Relaxed point defects in PbS2 (I4/mcm)

Each is one defect in a periodic cell, named by the atoms that it adds and removes. Nearby atoms may have rearranged, and its site needn't be the most stable one. Unless it was free, the lattice is the bulk crystal's, which may come from another functional.

One interstitial Mg atom (MgPb16S32, charge +2), loosely relaxed in r2SCAN:
49
Lattice="6.1527 6.1527 -7.552 6.1527 6.1527 7.552 6.1527 -6.1527 -7.552" pbc="T T T"
Pb 12.288 0.009 -13.215
S 9.902 0.708 -11.299
S 13.055 2.343 -11.324
Pb 9.138 -3.01 -9.443
Pb 8.812 2.558 -9.378
S 6.852 -2.316 -7.554
S 10.004 -0.756 -7.58
S 11.56 2.368 -7.583
S 6.87 3.746 -7.557
S 16.179 5.387 -7.582
S 8.486 0.633 -7.485
S 13.013 3.844 -7.546
S 9.881 5.48 -7.451
Pb 6.084 0.031 -5.666
Pb 12.216 0.064 -5.715
Pb 9.275 3.075 -5.666
Pb 15.374 3.143 -5.723
Pb 12.258 6.134 -5.683
S 5.447 -2.358 -3.931
S 8.562 -0.684 -3.776
S 3.783 0.767 -3.774
S 10.015 0.79 -3.768
S 6.907 2.389 -3.822
S 13.038 2.365 -3.774
S 11.557 3.811 -3.79
S 8.498 5.42 -3.799
S 14.614 5.376 -3.804
S 9.958 6.885 -3.773
S 12.988 8.489 -3.815
S 5.406 3.804 -3.747
Mg 4.199 -1.121 -2.211
Pb 12.278 0.034 -1.902
Pb 6.742 0.325 -1.872
Pb 9.283 3.235 -1.872
Pb 12.186 6.031 -1.896
Pb 6.238 6.121 -1.908
Pb 9.234 9.174 -1.896
S 8.6 0.721 0.046
S 2.265 0.791 0.045
S 5.487 2.325 -0.034
S 11.545 2.369 -0.024
S 6.908 3.831 0.034
S 9.945 5.447 0.015
S 8.47 6.895 -0.013
S 11.539 8.453 0.002
Pb 3.165 3.032 1.87
Pb 9.248 3.102 1.894
S 8.472 5.415 3.744
S 5.386 3.806 3.807

One interstitial Mg atom (MgPb16S32), loosely relaxed in r2SCAN:
49
Lattice="6.1527 6.1527 -7.552 6.1527 6.1527 7.552 6.1527 -6.1527 -7.552" pbc="T T T"
Pb 12.202 0.019 -13.272
S 10.001 0.687 -11.365
S 12.961 2.343 -11.433
Pb 9.393 -2.825 -9.522
Pb 8.86 2.783 -9.53
S 6.841 3.728 -7.622
S 9.941 5.348 -7.611
S 6.945 -2.404 -7.497
S 9.935 -0.744 -7.546
S 8.516 0.751 -7.489
S 11.548 2.399 -7.482
S 16.043 5.38 -7.516
S 13.086 3.781 -7.414
Pb 9.229 -3.067 -5.697
Pb 9.324 3.056 -5.685
Pb 12.338 6.103 -5.732
Pb 6.126 -0.042 -5.644
Pb 12.283 0.042 -5.648
S 11.656 3.804 -3.851
S 5.432 -2.253 -3.792
S 8.498 -0.723 -3.841
S 9.961 0.739 -3.807
S 4.335 1.128 -3.769
S 13.048 2.26 -3.799
S 14.589 5.484 -3.829
S 7.122 2.555 -3.673
S 5.653 4.008 -3.659
S 8.454 5.471 -3.708
S 9.996 6.817 -3.682
S 12.751 8.3 -3.656
Mg 3.128 -0.081 -2.282
Pb 12.047 -0.206 -1.969
Pb 6.475 0.284 -1.989
Pb 9.239 3.217 -1.863
Pb 12.177 6.104 -1.875
Pb 6.296 6.189 -1.881
Pb 9.13 9.102 -1.887
S 2.374 0.758 -0.076
S 5.429 2.43 -0.099
S 6.951 3.833 -0.03
S 11.469 8.481 -0.044
S 8.56 0.807 0.082
S 11.552 2.373 0.082
S 9.934 5.403 0.118
S 8.518 6.901 0.148
Pb 9.344 3.163 1.949
Pb 9.222 9.163 1.932
S 7.97 5.011 3.752
S 5.152 3.623 3.918

One interstitial Mg atom (MgPb16S32, charge +1, atomic moments summing to 0.5 μB), relaxed in r2SCAN:
49
Lattice="6.1527 6.1527 -7.552 6.1527 6.1527 7.552 6.1527 -6.1527 -7.552" pbc="T T T"
Pb 12.264 -0.019 -13.221
S 9.939 0.673 -11.391
S 13.033 2.275 -11.317
Pb 9.161 -3.054 -9.455
Pb 8.485 2.3 -9.456
S 6.894 -2.326 -7.569
S 11.522 2.47 -7.645
S 13.097 3.815 -7.554
S 16.122 5.394 -7.552
S 6.885 3.759 -7.511
S 9.871 5.489 -7.452
S 10.004 -0.834 -7.433
S 8.599 0.635 -7.158
Pb 6.122 0.063 -5.669
Pb 12.217 0.064 -5.725
Pb 9.353 3.072 -5.671
Pb 15.39 3.148 -5.698
Pb 12.257 6.158 -5.727
S 12.896 8.566 -4.138
S 5.599 -2.267 -3.906
S 14.587 5.399 -3.883
S 8.524 -0.637 -3.77
S 6.883 2.367 -3.83
S 11.627 3.835 -3.757
S 5.452 3.852 -3.761
S 8.491 5.48 -3.751
S 10.031 6.866 -3.752
S 3.86 0.677 -3.652
S 10.047 0.767 -3.74
S 13.035 2.319 -3.736
Mg 4.022 -1.493 -2.174
Pb 12.298 0.043 -1.885
Pb 6.635 0.28 -1.852
Pb 9.291 3.221 -1.894
Pb 6.223 6.149 -1.879
Pb 12.276 6.057 -1.889
Pb 9.193 9.186 -1.9
S 5.453 2.387 -0.054
S 2.302 0.843 0.007
S 11.545 2.402 -0.046
S 6.941 3.828 0.017
S 9.935 5.436 -0.029
S 8.507 6.93 -0.045
S 11.51 8.51 0.024
S 8.614 0.798 0.068
Pb 3.127 3.053 1.895
Pb 9.268 3.146 1.921
S 5.383 3.936 3.648
S 8.438 5.463 3.748
